Relaxed surfaces of Er3ZnN (Pnma)

Miller indices refer to the conventional cell with roughly a = 6.7 Å, b = 9.4 Å, c = 6.6 Å. A slab's termination, or an adsorbate's site, needn't be the most stable one. Unless it was free, the lattice is the bulk crystal's, which may come from another functional.

A (010) slab (24 Er, 8 N and 8 Zn atoms), relaxed in r2SCAN with the first 20 atoms held:
40
Lattice="6.5433 0 0 0 6.6303 0 0 0 31.9324" pbc="T T F"
Zn 3.201 0.075 12.289
Er 3.802 3.28 12.289
Zn 0.07 3.391 12.289
Er 6.013 6.595 12.289
Er 1.561 1.73 14.233
Er 1.711 5.045 14.233
N 0 0 14.614
N 3.272 3.315 14.614
Er 4.833 1.585 14.994
Er 4.982 4.9 14.994
Er 0.53 0.036 16.938
Zn 6.473 3.24 16.938
Er 2.741 3.351 16.938
Zn 3.342 6.555 16.938
Er 4.833 1.585 18.882
Er 4.982 4.9 18.882
N 0 0 19.263
N 3.272 3.315 19.263
Er 1.561 1.73 19.643
Er 1.711 5.045 19.643
Er 0.285 0.003 7.712
Er 2.987 3.319 7.712
Zn 0.021 3.297 8.032
Zn 3.25 6.612 8.032
Er 4.879 1.631 9.692
Er 4.936 4.946 9.692
N 0.022 0.001 9.938
N 3.25 3.316 9.938
Er 1.599 1.693 10.296
Er 1.672 5.008 10.296
Zn 3.201 0.117 21.621
Er 3.74 3.275 21.607
Zn 0.07 3.432 21.621
Er 6.075 6.59 21.607
Er 1.411 1.891 23.727
Er 1.861 5.206 23.727
N 3.325 3.302 23.868
N 6.49 6.618 23.868
Er 4.666 1.436 24.239
Er 5.149 4.751 24.239

A (101) slab (36 Er, 12 N and 12 Zn atoms), relaxed in r2SCAN with the first 20 atoms held:
60
Lattice="9.2983 0 0 0 9.3153 0 0 0 27.4287" pbc="T T F"
Zn 2.325 6.837 12.297
Zn 6.974 2.072 12.403
Zn 2.325 2.278 12.397
Er 0.38 4.608 12.403
Er 4.269 4.608 12.403
Er 5.03 9.057 12.398
Er 8.918 9.057 12.398
Zn 6.974 6.828 12.503
Er 6.974 4.126 14.326
Er 2.325 8.733 14.376
Er 0.38 2.143 14.625
Er 4.269 2.143 14.625
N 0 4.473 14.729
N 4.649 4.473 14.729
N 0 9.131 14.729
N 4.649 9.131 14.729
Er 5.03 6.803 14.833
Er 8.918 6.803 14.833
Er 6.974 0.213 15.081
Er 2.325 4.82 15.131
Er 4.874 4.457 7.818
Er 9.073 4.457 7.818
Er 0.252 9.294 7.813
Er 4.397 9.294 7.813
Zn 2.325 6.806 8.078
Zn 6.974 6.753 8.133
Zn 2.325 2.104 8.162
Zn 6.974 2.22 8.188
Er 6.974 9.059 9.724
Er 2.325 4.345 9.762
N 4.674 4.541 10.048
N 9.273 4.541 10.048
Er 0.193 6.869 10.023
Er 4.457 6.869 10.023
N 0.024 9.202 10.039
N 4.625 9.202 10.039
Er 4.845 2.215 10.223
Er 9.102 2.215 10.223
Er 2.325 0.085 10.445
Er 6.974 4.752 10.416
Zn 2.325 2.146 17.012
Er 4.982 4.323 17.072
Er 8.965 4.323 17.072
Zn 6.974 6.715 17.104
Zn 2.325 6.884 17.088
Er 0.336 9.191 17.077
Er 4.313 9.191 17.077
Zn 6.974 2.114 17.205
Er 2.325 4.025 19.228
Er 6.974 8.722 19.181
N 4.671 4.428 19.337
N 9.277 4.428 19.337
N 0.027 9.105 19.344
N 4.622 9.105 19.344
Er 0.367 6.733 19.353
Er 4.282 6.733 19.353
Er 5.023 2.075 19.543
Er 8.925 2.075 19.543
Er 2.325 0.109 19.731
Er 6.974 4.789 19.691

A (100) slab (24 Er, 8 N and 8 Zn atoms), relaxed in r2SCAN:
40
Lattice="6.5433 0 0 0 9.2983 0 0 0 28.3959" pbc="T T F"
Er 1.289 0.193 8.044
Er 1.289 4.456 8.044
Er 3.727 2.325 9.01
N 3.139 0.068 9.225
N 3.139 4.581 9.225
Er 3.054 6.974 9.3
Zn 0.234 6.974 9.374
Zn 0.138 2.325 9.546
Er 5.155 4.9 10.58
Er 5.155 9.048 10.58
Er 1.877 0.331 11.168
Er 1.877 4.318 11.168
Zn 3.351 6.974 12.314
N 6.51 0.003 12.54
Er 6.043 2.325 12.488
N 6.51 4.646 12.54
Er 0.442 6.974 12.571
Zn 3.202 2.325 12.803
Er 4.675 4.991 13.963
Er 4.675 8.957 13.963
Er 1.403 0.342 14.433
Er 1.403 4.307 14.433
Zn 6.473 6.974 15.593
Er 3.713 2.325 15.825
N 3.239 4.653 15.856
Er 2.771 6.974 15.908
N 3.239 9.295 15.856
Zn 0.079 2.325 16.082
Er 5.149 4.98 17.228
Er 5.149 8.967 17.228
Er 1.884 0.251 17.815
Er 1.884 4.399 17.815
Zn 3.409 6.974 18.849
Zn 3.506 2.325 19.022
Er 6.326 2.325 19.096
N 6.411 4.717 19.171
N 6.411 9.23 19.171
Er 0.456 6.974 19.385
Er 4.56 4.842 20.351
Er 4.56 9.105 20.351

A (001) slab (24 Er, 8 N and 8 Zn atoms), relaxed in r2SCAN:
40
Lattice="6.6303 0 0 0 9.2983 0 0 0 28.2167" pbc="T T F"
Er 5.354 4.709 8.031
Er 5.354 9.238 8.031
Er 3.201 2.325 8.863
N 3.486 0.03 9.186
N 3.486 4.619 9.186
Zn 6.433 6.974 9.324
Zn 6.363 2.325 9.409
Er 3.312 6.974 9.46
Er 1.411 0.204 10.539
Er 1.411 4.445 10.539
Er 4.73 0.296 11.146
Er 4.73 4.353 11.146
Er 6.538 6.974 12.069
Zn 3.083 2.325 12.394
Zn 3.448 6.974 12.438
N 0.026 -0.001 12.486
N 0.026 4.65 12.486
Er 0.133 2.325 12.943
Er 1.901 4.975 13.851
Er 1.901 8.972 13.851
Er 5.216 4.975 14.366
Er 5.216 8.972 14.366
Er 3.448 2.325 15.274
N 3.341 -0.001 15.73
N 3.341 4.65 15.73
Zn 6.398 2.325 15.822
Zn 0.132 6.974 15.779
Er 3.223 6.974 16.147
Er 1.415 0.296 17.07
Er 1.415 4.353 17.07
Er 4.726 0.204 17.677
Er 4.726 4.445 17.677
Zn 3.048 2.325 18.808
Er 6.628 6.974 18.757
Zn 3.118 6.974 18.893
N 0.171 0.03 19.03
N 0.171 4.619 19.03
Er 6.516 2.325 19.354
Er 2.039 4.709 20.186
Er 2.039 9.238 20.186
